Relaxed surfaces of MgAg2Nb2O4F6 (P21/c)

Miller indices refer to the conventional cell with roughly a = 12.7 Å, b = 5.5 Å, c = 5.5 Å, beta = 102.5°. A slab's termination, or an adsorbate's site, needn't be the most stable one. Unless it was free, the lattice is the bulk crystal's, which may come from another functional.

A (100) slab (4 Ag, 12 F, 2 Mg, 4 Nb and 8 O atoms), relaxed in r2SCAN+rVV10:
30
Lattice="5.4412 0 0 0 5.444 0 0 0 26.7674" pbc="T T F"
F 0.025 2.676 7.399
F 2.696 5.398 7.399
Nb 5.42 2.582 9.238
Nb 2.742 5.304 9.238
O 1.167 1.149 9.525
O 3.854 1.562 9.482
O 1.554 3.871 9.525
O 4.308 4.284 9.482
Ag 2.687 2.637 11.369
F 5.398 2.697 11.406
Ag 0.033 5.359 11.369
F 2.764 5.419 11.406
F 1.062 1.018 13.348
F 1.658 3.74 13.348
F 3.783 1.614 13.42
Mg 0 2.677 13.384
F 4.379 4.336 13.42
Mg 2.721 5.399 13.384
F 0.043 2.657 15.361
Ag 2.754 2.718 15.398
F 2.677 5.379 15.361
Ag 5.408 5.44 15.398
O 3.887 1.483 17.243
O 4.275 4.205 17.243
O 1.133 1.071 17.285
O 1.587 3.793 17.285
Nb 2.7 0.051 17.53
Nb 0.021 2.773 17.53
F 5.416 2.679 19.369
F 2.746 5.401 19.369

A (100) slab (8 Ag, 24 F, 4 Mg, 8 Nb and 16 O atoms), relaxed in r2SCAN+rVV10 with the first 36 atoms held:
60
Lattice="5.4412 0 0 0 5.444 0 0 0 39.101" pbc="T T F"
F 1.062 1.018 13.349
F 1.659 3.74 13.349
F 3.782 1.615 13.418
Mg 0 2.677 13.384
F 4.38 4.337 13.418
Mg 2.721 5.399 13.384
F 0.037 2.657 15.36
Ag 2.752 2.716 15.402
F 2.683 5.379 15.36
Ag 5.41 5.438 15.402
O 3.925 1.444 17.23
O 4.237 4.166 17.23
O 1.169 1.104 17.26
O 1.552 3.826 17.26
Nb 2.702 0.051 17.524
Nb 0.019 2.773 17.524
F 5.425 2.665 19.377
F 2.737 5.387 19.377
F 2.704 2.645 19.724
F 0.017 5.367 19.724
Nb 2.74 2.537 21.577
Nb 5.422 5.259 21.577
O 4.272 1.484 21.841
O 3.889 4.206 21.841
O 1.517 1.144 21.871
O 1.204 3.866 21.871
Ag 0.031 2.594 23.699
F 2.758 2.653 23.742
Ag 2.69 5.316 23.699
F 5.404 5.375 23.742
F 1.659 0.973 25.683
Mg 2.721 2.632 25.717
F 1.062 3.695 25.683
Mg 0 5.354 25.717
F 4.38 1.57 25.752
F 3.782 4.292 25.752
F 0.025 2.676 7.399
F 2.696 5.398 7.399
Nb 5.42 2.582 9.238
Nb 2.742 5.304 9.238
O 1.167 1.149 9.525
O 3.854 1.562 9.482
O 1.554 3.871 9.525
O 4.308 4.284 9.482
Ag 2.687 2.637 11.369
F 5.398 2.697 11.406
Ag 0.033 5.359 11.369
F 2.764 5.419 11.406
F 2.677 2.613 27.695
Ag 5.408 2.673 27.732
F 0.043 5.335 27.695
Ag 2.754 5.395 27.732
O 1.587 1.026 29.619
O 4.275 1.438 29.576
O 1.133 3.748 29.619
O 3.887 4.16 29.576
Nb 0.021 0.006 29.863
Nb 2.7 2.728 29.863
F 2.746 2.634 31.703
F 5.416 5.356 31.703
